Relaxed surfaces of LaZr2Pt (P42/n)

Miller indices refer to the conventional cell with roughly a = 11.8 Å, c = 5.7 Å. A slab's termination, or an adsorbate's site, needn't be the most stable one. Unless it was free, the lattice is the bulk crystal's, which may come from another functional.

A (130) slab (24 La, 24 Pt and 48 Zr atoms), relaxed in r2SCAN with the first 40 atoms held:
96
Lattice="5.7433 0 0 0 37.3005 0 0 0 27.5601" pbc="T T F"
Zr 3.651 0.076 11.55
Zr 2.092 18.726 11.55
Zr 4.964 7.095 11.839
Zr 0.78 25.745 11.839
Zr 0.78 4.095 11.991
Zr 4.964 22.745 11.991
Zr 2.092 11.114 12.28
Zr 3.651 29.765 12.28
Zr 0.826 0.954 12.643
Zr 4.917 19.605 12.643
Zr 3.698 3.002 12.869
Zr 2.046 21.652 12.869
La 5.434 13.394 13.125
La 0.31 32.045 13.125
La 3.181 16.13 13.441
La 2.562 34.78 13.441
Pt 3.301 9.118 13.491
Pt 2.442 27.768 13.491
Pt 0.43 17.074 13.573
Pt 5.314 35.725 13.573
Pt 5.314 5.306 13.987
Pt 0.43 23.956 13.987
La 2.562 6.25 14.119
Pt 2.442 13.262 14.069
La 3.181 24.901 14.119
Pt 3.301 31.913 14.069
La 0.31 8.986 14.435
La 5.434 27.636 14.435
Zr 3.698 0.728 14.691
Zr 2.046 19.379 14.691
Zr 0.826 2.776 14.917
Zr 4.917 21.426 14.917
Zr 3.651 11.266 15.28
Zr 2.092 29.916 15.28
Zr 4.964 18.285 15.569
Zr 0.78 36.936 15.569
Zr 0.78 15.285 15.721
Zr 4.964 33.935 15.721
Zr 3.651 3.654 16.01
Zr 2.092 22.305 16.01
Zr 1.418 8.151 8.005
Zr 4.325 26.801 8.005
Zr 5.487 10.597 8.142
Zr 0.257 29.247 8.142
Zr 4.304 8.027 9.001
Zr 1.439 26.677 9.001
Zr 2.619 10.581 9.264
Zr 3.124 29.231 9.264
La 5.627 1.952 9.471
La 0.116 20.603 9.471
La 3.195 4.95 9.583
La 2.549 23.6 9.583
Pt 0.474 6.084 9.771
Pt 5.269 24.735 9.771
La 3.134 13.638 10.08
La 2.61 32.289 10.08
Pt 0.443 12.238 10.191
Pt 5.3 30.888 10.191
Pt 2.911 16.434 10.435
Pt 2.832 35.085 10.435
Pt 2.523 2.259 10.512
Pt 3.221 20.909 10.512
La 5.742 16.455 10.573
La 0.001 35.105 10.573
Zr 2.012 8.189 11.005
Zr 3.732 26.839 11.005
Zr 4.932 10.087 11.196
Zr 0.811 28.737 11.196
Zr 0.811 12.294 16.364
Zr 4.932 30.944 16.364
Zr 3.732 14.192 16.555
Zr 2.012 32.842 16.555
Pt 2.523 1.471 17.048
La 0.001 5.925 16.987
Pt 3.221 20.121 17.048
La 5.742 24.576 16.987
Pt 2.832 5.946 17.125
Pt 2.911 24.596 17.125
Pt 5.3 10.142 17.369
Pt 0.443 28.793 17.369
La 2.61 8.742 17.48
La 3.134 27.392 17.48
Pt 5.269 16.296 17.789
Pt 0.474 34.946 17.789
La 2.549 17.43 17.977
La 3.195 36.081 17.977
La 5.627 1.778 18.089
La 0.116 20.428 18.089
Zr 3.124 11.799 18.296
Zr 2.619 30.449 18.296
Zr 1.439 14.353 18.559
Zr 4.304 33.004 18.559
Zr 0.257 11.784 19.418
Zr 5.487 30.434 19.418
Zr 4.325 14.229 19.555
Zr 1.418 32.88 19.555
